Relaxed structures from a DFT study of Sn on Si's site at the C core of the basal 30° Shockley partial in SiC (P63mc)

They can include metastable forms and reference structures, such as a clean host or a free molecule. Learned potentials proposed many of the starting structures, and made any amorphous part.

The defect in the dipole's cell (C448Si447Sn, charge +2), relaxed in r2SCAN:
896
Lattice="19.1785 -20.1684 -0.681 18.2296 20.1684 0.7312 0 0 12.3107" pbc="T T T"
C 20.727 -0.311 0.031
Si 17.153 0.31 0.039
Si 20.822 -2.201 0.145
C 15.405 -0.335 0.09
Si 11.864 0.256 0.052
C 17.265 -17.957 0.181
Si 20.83 -17.332 0.187
C 20.882 -15.442 0.243
C 20.899 -5.352 0.248
Si 19.106 -4.73 0.234
C 19.06 -2.833 0.166
C 24.451 -2.791 0.2
Si 15.495 -2.223 0.196
Si 26.234 -2.168 0.235
C 15.55 -15.434 0.278
Si 19.112 -14.807 0.253
C 19.138 -12.913 0.287
C 24.497 -12.924 0.31
Si 15.586 -12.285 0.322
Si 20.924 -12.289 0.289
C 15.591 -10.404 0.324
C 20.931 -10.397 0.302
Si 17.369 -9.772 0.302
Si 22.712 -9.764 0.323
C 17.362 -7.88 0.286
C 22.706 -7.86 0.319
Si 15.582 -7.262 0.3
Si 20.917 -7.246 0.287
C 15.564 -5.378 0.274
Si 13.783 -4.761 0.311
Si 24.475 -4.701 0.284
C 13.748 -2.871 0.274
Si 10.248 -2.324 0.334
C 13.805 -12.904 0.362
Si 26.284 -12.298 0.355
C 10.255 -10.393 0.428
C 26.284 -10.395 0.38
Si 12.036 -9.773 0.375
Si 28.069 -9.768 0.448
C 12.032 -7.895 0.357
Si 10.252 -7.285 0.417
Si 26.283 -7.22 0.391
C 10.248 -5.416 0.421
C 26.281 -5.303 0.36
C 28.066 -7.852 0.473
Si 8.477 -4.786 0.494
Si 29.891 -4.708 0.532
C 8.482 -2.909 0.531
C 31.667 -5.345 0.587
C 29.924 -2.794 0.584
Si 4.995 -2.225 0.645
Si 8.632 0.21 0.551
C 3.214 -2.846 0.659
Si 31.745 -2.198 0.672
C 5.067 -0.33 0.741
C 31.842 -0.296 0.812
Si 3.319 0.311 0.769
Si 35.418 0.322 0.824
C 8.729 2.058 0.809
Si 30.127 0.378 0.866
C 3.416 2.202 0.865
Si 6.999 2.784 0.898
Si 33.745 2.85 0.949
C 30.207 2.247 1.011
C 7.085 4.687 0.993
Si 5.298 5.339 0.959
Si 28.499 2.946 1.146
Si 10.708 5.339 1.111
Si 32.022 5.381 1.063
C 10.699 7.244 1.11
C 28.477 4.795 1.166
C 26.708 7.292 1.237
Si 12.479 7.865 1.204
Si 28.485 7.909 1.174
C 12.468 9.764 1.215
Si 24.924 10.401 1.229
C 24.927 12.279 1.224
Si 12.472 12.922 1.243
C 24.999 2.268 1.336
C 12.502 4.682 1.266
C 23.183 4.756 1.333
Si 16.079 5.35 1.334
Si 26.704 5.423 1.25
C 16.054 7.247 1.287
C 21.384 7.266 1.315
Si 17.827 7.878 1.308
Si 23.151 7.9 1.29
C 17.817 9.766 1.293
C 23.149 9.776 1.268
Si 14.251 10.394 1.261
Si 19.595 10.4 1.294
C 14.252 12.296 1.278
C 19.601 12.293 1.299
Si 17.826 12.915 1.306
Si 23.156 12.908 1.27
C 17.849 14.805 1.334
C 23.17 14.789 1.299
Si 16.08 15.437 1.33
Si 21.407 15.43 1.333
C 14.384 2.186 1.416
C 19.715 2.215 1.44
Si 12.583 2.777 1.353
Si 17.923 2.838 1.435
Si 23.211 2.877 1.389
C 17.87 4.726 1.366
Si 21.399 5.378 1.352
C 16.125 17.334 1.388
Si 17.92 17.963 1.408
Si 19.811 0.321 1.55
Si 25.093 0.395 1.489
C 17.994 19.858 1.486
C 18.068 -0.323 1.585
C 23.383 -0.294 1.558
Si 14.464 0.292 1.602
C 19.924 -17.96 1.711
Si 18.166 -17.327 1.729
C 16.399 -2.848 1.736
C 21.741 -2.819 1.705
Si 18.153 -2.212 1.693
Si 23.508 -2.188 1.706
C 12.677 -0.372 1.689
C 18.212 -15.439 1.786
Si 16.448 -14.801 1.817
Si 21.789 -14.815 1.792
C 21.815 -12.915 1.825
Si 18.252 -12.288 1.831
Si 23.604 -12.294 1.849
C 18.259 -10.401 1.839
Si 20.038 -9.768 1.838
C 14.694 -7.882 1.848
C 20.031 -7.871 1.827
Si 18.247 -7.254 1.818
C 18.227 -5.365 1.784
C 23.583 -5.333 1.824
Si 16.442 -4.741 1.795
Si 21.782 -4.72 1.781
C 27.191 -2.74 1.838
Si 12.833 -2.246 1.804
C 16.469 -12.912 1.851
Si 12.924 -12.273 1.911
C 12.925 -10.4 1.905
C 23.608 -10.395 1.868
Si 14.702 -9.771 1.866
Si 25.391 -9.761 1.913
C 25.386 -7.847 1.92
Si 12.913 -7.266 1.884
Si 23.596 -7.234 1.863
C 12.895 -5.382 1.868
Si 11.113 -4.76 1.944
Si 27.184 -4.679 1.91
C 11.068 -2.836 1.949
Si 9.363 -9.772 1.975
C 9.361 -7.9 1.962
Si 7.587 -7.276 2.022
Si 28.965 -7.23 2.03
C 7.596 -5.402 2.044
C 28.972 -5.316 2.043
Si 5.836 -4.752 2.103
Si 32.579 -4.724 2.149
Si 7.662 -2.262 2.116
Si 29.016 -2.186 2.115
C 5.872 -2.859 2.159
C 32.622 -2.821 2.209
Si 2.344 -2.21 2.209
C 7.821 -0.369 2.193
Si 34.428 -2.203 2.252
C 2.412 -0.315 2.286
C 29.15 -0.272 2.348
C 34.503 -0.305 2.347
Si 0.663 0.319 2.306
Si 6.02 0.285 2.272
Si 32.754 0.336 2.374
C 6.119 2.174 2.437
Si 4.337 2.819 2.423
C 32.84 2.221 2.481
C 4.389 4.714 2.483
Sn 9.803 2.7 2.555
Si 31.105 2.876 2.555
C 9.792 4.83 2.632
C 31.122 4.753 2.607
Si 7.984 5.349 2.559
C 7.993 7.251 2.582
C 27.592 2.337 2.711
Si 29.37 5.418 2.691
C 29.373 7.289 2.701
Si 9.793 7.856 2.651
C 9.786 9.763 2.678
Si 11.57 10.395 2.744
Si 27.604 0.542 2.759
C 25.824 4.793 2.811
Si 13.398 5.333 2.807
C 13.375 7.237 2.762
C 24.042 7.283 2.827
Si 15.155 7.868 2.813
Si 25.814 7.908 2.782
C 15.144 9.763 2.807
C 20.485 9.771 2.832
C 25.814 9.776 2.76
Si 16.925 10.396 2.829
Si 22.259 10.404 2.811
C 11.568 12.306 2.768
C 16.93 12.293 2.84
C 22.265 12.289 2.811
Si 15.152 12.917 2.827
Si 20.493 12.915 2.838
C 11.815 2.079 2.927
C 22.36 2.231 2.946
Si 25.819 2.937 2.854
C 15.196 4.713 2.875
C 20.529 4.737 2.903
Si 18.744 5.363 2.898
Si 24.045 5.406 2.857
C 18.722 7.256 2.855
Si 20.491 7.888 2.851
C 15.173 14.811 2.854
C 20.513 14.801 2.866
Si 18.747 15.435 2.882
C 18.789 17.33 2.937
C 17.052 2.205 2.986
Si 15.254 2.822 2.96
Si 20.574 2.851 2.966
C 15.413 -0.336 3.139
C 20.71 -0.312 3.106
C 26.039 -0.266 3.086
Si 17.157 0.31 3.099
Si 22.448 0.339 3.071
C 19.055 -2.834 3.246
Si 20.816 -2.202 3.224
C 17.263 -17.956 3.256
Si 20.831 -17.333 3.262
C 20.883 -15.442 3.32
Si 19.113 -14.808 3.33
C 15.565 -5.378 3.349
C 20.897 -5.353 3.326
Si 19.104 -4.731 3.313
C 13.747 -2.872 3.334
C 24.444 -2.794 3.281
Si 15.495 -2.225 3.263
Si 26.225 -2.166 3.32
Si 11.844 0.226 3.308
C 15.549 -15.433 3.354
C 13.804 -12.902 3.438
C 19.138 -12.913 3.365
C 24.495 -12.922 3.39
Si 15.586 -12.284 3.397
Si 20.924 -12.29 3.366
Si 26.283 -12.299 3.438
C 15.591 -10.403 3.398
C 20.93 -10.398 3.379
Si 17.369 -9.771 3.378
Si 22.712 -9.765 3.401
C 12.033 -7.894 3.434
C 17.362 -7.88 3.362
C 22.705 -7.862 3.397
Si 15.583 -7.262 3.377
Si 20.917 -7.247 3.364
C 26.278 -5.304 3.441
Si 13.784 -4.761 3.385
Si 24.473 -4.702 3.364
C 10.256 -10.391 3.505
C 26.284 -10.395 3.464
Si 12.036 -9.772 3.451
Si 28.069 -9.767 3.528
Si 10.252 -7.286 3.486
Si 26.282 -7.221 3.471
C 10.248 -5.418 3.492
C 28.066 -7.852 3.551
Si 8.476 -4.792 3.584
Si 29.889 -4.701 3.613
C 8.475 -2.919 3.646
Si 10.232 -2.316 3.597
C 31.666 -5.343 3.665
C 3.215 -2.846 3.731
C 29.918 -2.785 3.666
Si 4.996 -2.225 3.715
Si 31.739 -2.193 3.751
C 5.076 -0.33 3.787
Si 3.324 0.31 3.827
C 31.826 -0.291 3.892
Si 8.575 0.234 3.869
Si 35.416 0.323 3.898
C 3.419 2.201 3.941
Si 30.1 0.381 3.987
Si 7.008 2.797 4.041
Si 33.742 2.851 4.026
Si 5.295 5.342 4.04
C 30.195 2.253 4.092
C 7.079 4.696 4.072
Si 32.021 5.382 4.14
C 10.228 -0.501 4.158
C 8.729 2.079 4.223
Si 28.479 2.952 4.248
C 28.478 4.805 4.242
Si 10.707 5.338 4.212
C 10.698 7.242 4.212
C 12.508 4.696 4.339
Si 26.704 5.427 4.33
C 26.707 7.297 4.314
Si 12.478 7.864 4.288
Si 28.485 7.911 4.25
C 12.468 9.764 4.293
C 23.148 9.777 4.345
Si 14.25 10.394 4.339
Si 24.924 10.402 4.306
C 24.927 12.28 4.3
Si 12.471 12.924 4.321
Si 23.156 12.908 4.344
C 24.988 2.26 4.415
C 17.868 4.725 4.445
C 23.18 4.756 4.411
Si 16.078 5.35 4.413
Si 21.399 5.379 4.43
C 16.053 7.247 4.365
C 21.383 7.266 4.392
Si 17.827 7.878 4.386
Si 23.15 7.902 4.368
C 17.817 9.767 4.371
Si 19.595 10.4 4.372
C 14.251 12.297 4.356
C 19.601 12.293 4.376
Si 17.826 12.915 4.384
C 17.848 14.806 4.411
C 23.17 14.789 4.37
Si 16.079 15.438 4.408
Si 21.407 15.43 4.408
C 14.395 2.191 4.52
C 19.712 2.215 4.521
Si 12.587 2.799 4.459
Si 17.921 2.836 4.518
Si 23.21 2.875 4.467
C 16.125 17.335 4.463
Si 17.919 17.963 4.484
C 23.35 -0.294 4.619
Si 19.801 0.32 4.63
Si 25.068 0.374 4.57
C 17.992 19.859 4.562
C 18.051 -0.321 4.667
Si 14.552 0.294 4.677
C 19.926 -17.961 4.787
Si 18.166 -17.328 4.805
C 16.387 -2.844 4.816
C 21.733 -2.823 4.782
Si 18.145 -2.211 4.772
Si 23.496 -2.184 4.782
C 12.867 -0.384 4.769
C 18.211 -15.439 4.863
Si 16.447 -14.801 4.894
Si 21.786 -14.811 4.871
C 16.468 -12.911 4.928
C 21.813 -12.914 4.904
Si 18.251 -12.288 4.909
Si 23.603 -12.295 4.928
C 18.258 -10.401 4.916
C 23.607 -10.396 4.947
Si 14.708 -9.775 4.944
Si 20.037 -9.769 4.916
C 14.706 -7.894 4.925
C 20.029 -7.872 4.904
Si 18.245 -7.253 4.896
Si 23.595 -7.236 4.941
C 12.929 -5.42 4.946
C 18.224 -5.364 4.862
C 23.58 -5.336 4.901
Si 16.437 -4.739 4.874
Si 21.78 -4.722 4.859
C 27.19 -2.738 4.914
Si 12.882 -2.271 4.889
Si 12.925 -12.269 4.988
C 12.927 -10.396 4.983
Si 25.391 -9.761 4.993
C 9.364 -7.893 5.04
C 25.386 -7.847 5
Si 12.93 -7.286 4.961
Si 11.154 -4.839 5.018
Si 27.185 -4.673 4.989
C 11.171 -3.01 5.021
Si 9.364 -9.769 5.053
Si 7.586 -7.278 5.101
Si 28.965 -7.229 5.108
C 7.588 -5.408 5.124
C 28.972 -5.316 5.121
Si 5.824 -4.761 5.181
Si 32.581 -4.724 5.225
C 5.835 -2.879 5.24
Si 7.594 -2.269 5.204
Si 29.014 -2.158 5.207
C 32.626 -2.822 5.282
Si 2.35 -2.21 5.286
Si 34.429 -2.202 5.326
C 7.598 -0.389 5.31
C 2.429 -0.315 5.361
C 34.51 -0.305 5.418
Si 0.669 0.317 5.381
Si 5.919 0.295 5.368
Si 32.765 0.337 5.447
C 29.14 -0.256 5.473
C 6.072 2.183 5.532
Si 4.316 2.829 5.509
C 32.841 2.223 5.556
Si 31.102 2.877 5.632
C 4.382 4.719 5.562
Si 8.001 5.311 5.634
Si 9.79 2.733 5.711
C 9.797 4.653 5.7
C 31.123 4.756 5.683
C 8.008 7.227 5.66
Si 9.793 7.859 5.735
C 27.585 2.376 5.782
Si 29.373 5.43 5.764
C 13.378 7.234 5.843
C 29.375 7.297 5.776
C 9.785 9.764 5.758
C 25.815 9.78 5.838
Si 11.569 10.395 5.822
C 11.568 12.305 5.846
C 10.246 -0.515 5.901
Si 25.829 2.941 5.918
C 25.819 4.801 5.887
Si 13.397 5.331 5.888
Si 24.045 5.409 5.933
C 18.722 7.256 5.932
C 24.041 7.286 5.904
Si 15.156 7.868 5.892
Si 20.492 7.888 5.929
Si 25.814 7.911 5.859
C 15.144 9.762 5.884
C 20.485 9.771 5.91
Si 16.925 10.395 5.907
Si 22.26 10.405 5.889
C 16.93 12.293 5.918
C 22.266 12.291 5.888
Si 15.152 12.916 5.904
Si 20.494 12.916 5.915
C 15.174 14.81 5.931
C 20.514 14.802 5.943
C 11.644 2.152 5.964
C 22.362 2.23 6.027
Si 15.255 2.825 6.049
Si 20.577 2.85 6.045
C 15.196 4.715 5.958
C 20.53 4.736 5.981
Si 18.745 5.363 5.976
Si 18.748 15.436 5.959
C 18.791 17.331 6.013
C 25.946 -0.285 6.09
Si 22.448 0.337 6.144
Si 27.58 0.56 6.139
C 17.053 2.206 6.074
C 20.71 -0.314 6.186
Si 11.873 0.26 6.207
Si 17.155 0.311 6.201
C 17.263 -17.957 6.332
Si 20.825 -17.333 6.343
C 19.055 -2.835 6.322
Si 20.815 -2.203 6.301
C 15.409 -0.333 6.256
C 15.549 -15.433 6.431
C 20.881 -15.442 6.398
Si 19.111 -14.807 6.409
C 19.137 -12.913 6.442
Si 20.923 -12.29 6.444
C 17.362 -7.879 6.442
Si 20.916 -7.247 6.443
C 15.565 -5.378 6.43
C 20.897 -5.354 6.404
Si 19.104 -4.731 6.39
Si 24.469 -4.703 6.441
C 13.749 -2.869 6.438
C 24.431 -2.802 6.355
Si 15.497 -2.222 6.356
Si 26.203 -2.149 6.374
C 13.803 -12.901 6.516
C 24.499 -12.927 6.467
Si 15.585 -12.284 6.477
C 15.591 -10.403 6.479
C 20.93 -10.398 6.458
C 26.286 -10.402 6.54
Si 12.037 -9.772 6.531
Si 17.369 -9.771 6.457
Si 22.711 -9.765 6.479
C 12.033 -7.894 6.512
C 22.704 -7.862 6.476
Si 15.583 -7.261 6.455
Si 26.282 -7.218 6.549
C 26.278 -5.3 6.519
Si 13.784 -4.759 6.47
Si 10.249 -2.32 6.492
C 10.257 -10.391 6.583
Si 28.068 -9.768 6.606
C 28.065 -7.852 6.629
Si 10.253 -7.286 6.573
C 10.25 -5.417 6.577
C 31.67 -5.346 6.742
Si 8.479 -4.791 6.651
Si 29.895 -4.703 6.688
C 8.487 -2.916 6.691
C 29.934 -2.796 6.738
Si 8.662 0.243 6.746
C 3.212 -2.847 6.815
Si 4.991 -2.227 6.801
Si 31.752 -2.193 6.826
C 5.06 -0.333 6.9
Si 3.314 0.31 6.926
C 31.872 -0.294 6.966
Si 35.417 0.323 6.974
Si 30.148 0.356 7.036
C 3.408 2.2 7.024
Si 7.042 2.784 7.091
Si 33.742 2.851 7.101
C 7.087 4.684 7.148
Si 5.3 5.336 7.116
C 8.844 2.112 7.161
C 30.2 2.248 7.166
Si 32.021 5.383 7.217
Si 7.11 7.859 7.194
Si 28.486 2.985 7.296
C 28.489 4.831 7.318
Si 10.698 5.297 7.278
C 10.69 7.214 7.279
Si 28.486 7.91 7.329
C 12.5 4.685 7.419
Si 26.708 5.431 7.402
C 16.055 7.248 7.443
C 26.707 7.3 7.391
Si 12.473 7.854 7.363
Si 23.151 7.901 7.445
C 12.464 9.757 7.371
C 17.818 9.767 7.449
C 23.148 9.777 7.424
Si 14.248 10.39 7.416
Si 19.595 10.401 7.449
Si 24.924 10.401 7.385
C 14.251 12.294 7.434
C 24.927 12.279 7.379
Si 12.472 12.922 7.399
Si 23.156 12.907 7.425
C 25.002 2.255 7.49
Si 12.528 2.785 7.519
Si 23.221 2.872 7.544
C 17.87 4.727 7.523
C 23.184 4.754 7.488
Si 16.08 5.352 7.491
Si 21.402 5.377 7.507
C 21.384 7.266 7.47
Si 17.828 7.878 7.464
C 19.601 12.293 7.454
Si 17.826 12.915 7.461
C 17.848 14.805 7.488
C 23.169 14.788 7.454
Si 16.079 15.438 7.485
Si 21.406 15.429 7.488
C 16.124 17.335 7.54
Si 25.07 0.362 7.628
C 14.348 2.189 7.588
C 19.716 2.215 7.6
Si 17.925 2.839 7.597
Si 17.918 17.963 7.561
C 17.992 19.858 7.636
C 18.07 -0.323 7.747
C 23.352 -0.298 7.712
Si 19.813 0.321 7.711
Si 14.458 0.297 7.765
C 19.918 -17.96 7.865
Si 18.162 -17.327 7.883
C 18.21 -15.439 7.941
Si 21.789 -14.816 7.947
C 18.227 -5.365 7.941
Si 21.78 -4.722 7.937
C 16.4 -2.848 7.895
C 21.733 -2.823 7.861
Si 18.154 -2.212 7.851
Si 23.499 -2.188 7.86
C 12.669 -0.354 7.855
Si 16.446 -14.802 7.971
C 16.468 -12.912 8.006
C 21.816 -12.916 7.981
Si 18.251 -12.288 7.986
Si 23.604 -12.296 8.004
C 18.258 -10.401 7.994
C 23.607 -10.396 8.024
Si 14.703 -9.77 8.021
Si 20.037 -9.768 7.994
C 14.695 -7.882 8.003
C 20.03 -7.872 7.983
Si 12.913 -7.267 8.04
Si 18.247 -7.254 7.974
Si 23.595 -7.235 8.019
C 12.895 -5.382 8.024
C 23.581 -5.335 7.981
Si 16.442 -4.741 7.952
C 27.205 -2.719 7.981
Si 12.831 -2.237 7.966
Si 12.925 -12.27 8.067
C 12.927 -10.398 8.061
Si 9.363 -9.773 8.131
Si 25.391 -9.764 8.069
C 9.361 -7.901 8.117
C 25.386 -7.848 8.076
Si 11.114 -4.76 8.099
Si 27.19 -4.663 8.061
C 11.069 -2.835 8.105
Si 7.587 -7.278 8.178
Si 28.965 -7.228 8.184
C 7.595 -5.406 8.199
C 28.974 -5.316 8.197
Si 5.835 -4.754 8.258
Si 32.582 -4.725 8.303
C 5.871 -2.861 8.314
Si 7.661 -2.266 8.268
Si 29.051 -2.167 8.278
C 7.818 -0.374 8.344
C 32.628 -2.824 8.363
Si 2.341 -2.211 8.364
Si 34.432 -2.203 8.406
C 2.405 -0.316 8.44
Si 6.015 0.282 8.425
C 34.519 -0.306 8.502
Si 0.657 0.318 8.46
Si 32.774 0.333 8.529
Si 27.646 0.555 8.516
C 29.279 -0.291 8.573
C 6.112 2.171 8.591
C 32.846 2.221 8.634
Si 4.332 2.817 8.577
C 4.389 4.712 8.638
Si 31.106 2.874 8.702
Si 7.999 5.307 8.711
C 8.007 7.222 8.738
Si 9.777 2.724 8.763
C 9.791 4.645 8.78
C 31.125 4.754 8.762
Si 29.375 5.428 8.845
Si 9.792 7.848 8.807
C 9.785 9.758 8.833
C 27.625 2.373 8.862
C 13.377 7.232 8.918
C 29.375 7.297 8.86
Si 25.815 7.909 8.937
C 25.815 9.777 8.916
Si 11.568 10.391 8.899
C 11.568 12.303 8.923
Si 25.854 2.932 8.988
C 15.195 4.714 9.03
C 25.829 4.794 8.961
Si 13.396 5.329 8.96
Si 24.051 5.404 9.008
C 18.723 7.256 9.01
C 24.043 7.283 8.982
Si 15.155 7.867 8.969
Si 20.492 7.888 9.006
C 15.143 9.761 8.962
C 20.485 9.771 8.987
Si 16.925 10.395 8.985
Si 22.26 10.404 8.967
C 16.93 12.292 8.995
C 22.265 12.289 8.967
Si 15.152 12.914 8.982
Si 20.493 12.915 8.993
C 15.175 14.809 9.009
C 20.512 14.8 9.021
Si 18.746 15.435 9.037
C 11.608 2.135 9.059
C 17.045 2.205 9.142
C 22.367 2.23 9.104
Si 15.242 2.824 9.115
Si 20.58 2.851 9.122
C 20.532 4.736 9.059
Si 18.746 5.364 9.053
C 18.786 17.329 9.091
C 26.078 -0.244 9.199
Si 22.458 0.34 9.228
C 15.411 -0.336 9.297
C 20.719 -0.313 9.273
Si 17.155 0.31 9.257
C 17.264 -17.957 9.413
Si 20.825 -17.333 9.415
C 19.058 -2.835 9.404
C 24.453 -2.787 9.429
Si 15.495 -2.224 9.42
Si 20.819 -2.202 9.382
C 15.55 -15.434 9.51
C 20.881 -15.442 9.475
Si 19.111 -14.808 9.485
C 19.137 -12.913 9.52
C 24.497 -12.924 9.544
Si 20.924 -12.29 9.521
C 20.93 -10.398 9.535
Si 17.369 -9.771 9.534
C 17.362 -7.88 9.518
Si 15.582 -7.262 9.533
Si 20.917 -7.246 9.521
C 15.564 -5.378 9.505
C 20.898 -5.353 9.483
Si 13.783 -4.76 9.541
Si 19.105 -4.731 9.469
Si 24.478 -4.696 9.516
C 13.746 -2.869 9.491
Si 26.236 -2.134 9.451
Si 11.793 0.252 9.454
C 13.804 -12.903 9.595
Si 15.586 -12.285 9.553
C 15.591 -10.404 9.554
C 26.286 -10.402 9.616
Si 12.036 -9.773 9.607
Si 22.712 -9.765 9.557
C 12.033 -7.895 9.589
C 22.705 -7.862 9.554
Si 10.252 -7.288 9.641
Si 26.283 -7.217 9.623
C 10.248 -5.42 9.647
C 26.282 -5.299 9.591
C 10.256 -10.392 9.662
Si 28.068 -9.768 9.68
C 28.065 -7.852 9.704
Si 8.475 -4.796 9.737
C 31.671 -5.349 9.82
Si 29.896 -4.711 9.767
C 8.473 -2.925 9.795
C 29.937 -2.808 9.823
Si 10.228 -2.321 9.751
C 3.212 -2.847 9.885
Si 4.992 -2.226 9.868
Si 31.755 -2.194 9.909
C 5.067 -0.332 9.936
Si 3.317 0.31 9.979
Si 8.588 0.254 9.981
C 31.876 -0.296 10.059
Si 35.419 0.322 10.058
Si 30.152 0.361 10.093
C 3.409 2.2 10.09
C 8.801 2.134 10.205
C 30.218 2.242 10.247
Si 7.023 2.799 10.163
Si 33.744 2.85 10.18
C 7.078 4.694 10.226
Si 5.295 5.341 10.193
C 10.215 -0.51 10.311
Si 32.022 5.382 10.295
Si 7.11 7.859 10.271
Si 28.507 2.951 10.36
C 28.487 4.805 10.402
Si 10.699 5.297 10.351
C 10.69 7.214 10.354
Si 12.474 7.852 10.44
Si 28.486 7.91 10.409
C 12.464 9.755 10.448
C 12.504 4.688 10.491
Si 26.711 5.423 10.479
C 16.054 7.246 10.52
C 21.385 7.266 10.548
C 26.709 7.294 10.47
Si 17.828 7.878 10.541
Si 23.152 7.9 10.522
C 17.817 9.766 10.526
C 23.149 9.776 10.501
Si 14.249 10.389 10.494
Si 19.595 10.4 10.527
Si 24.924 10.401 10.462
C 14.252 12.292 10.511
C 19.601 12.292 10.532
C 24.927 12.279 10.456
Si 12.473 12.92 10.475
Si 17.826 12.915 10.539
Si 23.156 12.908 10.5
C 23.17 14.789 10.526
C 25.007 2.27 10.563
Si 12.537 2.794 10.591
Si 23.22 2.876 10.618
C 17.87 4.725 10.599
C 23.185 4.756 10.565
Si 16.078 5.35 10.566
Si 21.402 5.378 10.584
C 17.849 14.805 10.567
Si 16.08 15.437 10.563
Si 21.406 15.429 10.563
C 16.125 17.334 10.621
Si 17.919 17.962 10.641
Si 25.116 0.397 10.681
C 14.362 2.19 10.659
C 19.715 2.215 10.674
Si 17.923 2.836 10.668
C 17.993 19.858 10.72
C 18.055 -0.322 10.823
C 23.398 -0.292 10.789
Si 14.539 0.295 10.826
Si 19.806 0.321 10.788
C 19.926 -17.961 10.944
C 21.745 -2.818 10.938
Si 18.148 -2.211 10.928
Si 23.515 -2.185 10.935
C 12.848 -0.37 10.911
Si 18.166 -17.328 10.962
C 18.212 -15.44 11.019
Si 16.448 -14.802 11.05
Si 21.785 -14.81 11.025
C 18.225 -5.364 11.018
Si 16.437 -4.74 11.029
Si 21.784 -4.719 11.014
C 16.39 -2.845 10.971
Si 12.875 -2.265 11.038
C 16.468 -12.912 11.084
C 21.813 -12.913 11.058
Si 12.924 -12.272 11.145
Si 18.252 -12.288 11.064
Si 23.603 -12.295 11.081
C 12.926 -10.399 11.139
C 18.258 -10.401 11.072
C 23.608 -10.395 11.101
Si 14.707 -9.777 11.099
Si 20.037 -9.768 11.071
Si 25.391 -9.76 11.144
C 14.705 -7.896 11.081
C 20.029 -7.871 11.06
Si 12.929 -7.287 11.116
Si 18.245 -7.253 11.052
Si 23.596 -7.233 11.095
C 12.928 -5.422 11.1
C 23.585 -5.331 11.055
Si 27.187 -4.673 11.138
C 27.199 -2.732 11.064
Si 9.364 -9.769 11.209
C 9.364 -7.893 11.196
C 25.387 -7.845 11.152
Si 11.153 -4.84 11.173
C 11.168 -3.012 11.174
Si 7.586 -7.278 11.257
Si 28.965 -7.231 11.261
C 7.587 -5.408 11.279
C 28.972 -5.32 11.275
Si 5.824 -4.76 11.336
Si 7.593 -2.266 11.342
Si 29.027 -2.185 11.342
Si 32.582 -4.727 11.381
C 5.835 -2.877 11.392
C 32.628 -2.826 11.444
Si 2.35 -2.211 11.442
C 7.594 -0.381 11.422
Si 34.432 -2.203 11.486
C 2.429 -0.315 11.517
Si 0.67 0.317 11.539
Si 5.914 0.296 11.509
C 29.179 -0.277 11.581
C 34.517 -0.307 11.585
Si 32.774 0.333 11.606
Si 4.311 2.83 11.648
C 6.065 2.185 11.652
C 32.848 2.22 11.716
C 4.381 4.721 11.715
Si 9.78 2.731 11.783
Si 31.113 2.875 11.778
C 31.126 4.752 11.841
Si 7.999 5.311 11.789
C 8.008 7.227 11.817
Si 27.619 0.541 11.897
C 27.603 2.336 11.93
C 9.794 4.652 11.858
Si 29.374 5.42 11.922
C 29.374 7.289 11.938
Si 9.793 7.859 11.879
C 9.785 9.764 11.908
C 10.237 -0.523 12.05
C 25.828 4.792 12.041
Si 13.397 5.325 12.041
C 13.378 7.23 11.996
Si 15.155 7.866 12.046
Si 25.816 7.908 12.014
C 15.144 9.76 12.04
C 25.816 9.777 11.994
Si 11.569 10.394 11.976
Si 22.26 10.404 12.044
C 11.568 12.304 12
C 22.266 12.291 12.044
C 11.633 2.15 12.128
Si 25.829 2.937 12.074
C 15.196 4.713 12.108
C 20.532 4.736 12.135
Si 18.746 5.363 12.13
Si 24.048 5.405 12.087
C 18.723 7.256 12.087
C 24.044 7.283 12.06
Si 20.492 7.888 12.084
C 20.485 9.771 12.065
Si 16.925 10.395 12.062
C 16.93 12.292 12.073
Si 15.153 12.915 12.059
Si 20.494 12.915 12.071
C 15.175 14.809 12.087
C 20.514 14.802 12.099
Si 18.748 15.436 12.115
C 17.053 2.204 12.217
C 22.368 2.231 12.179
Si 15.256 2.822 12.185
Si 20.578 2.85 12.197
C 18.792 17.331 12.17
C 26.067 -0.262 12.322
Si 22.469 0.341 12.301
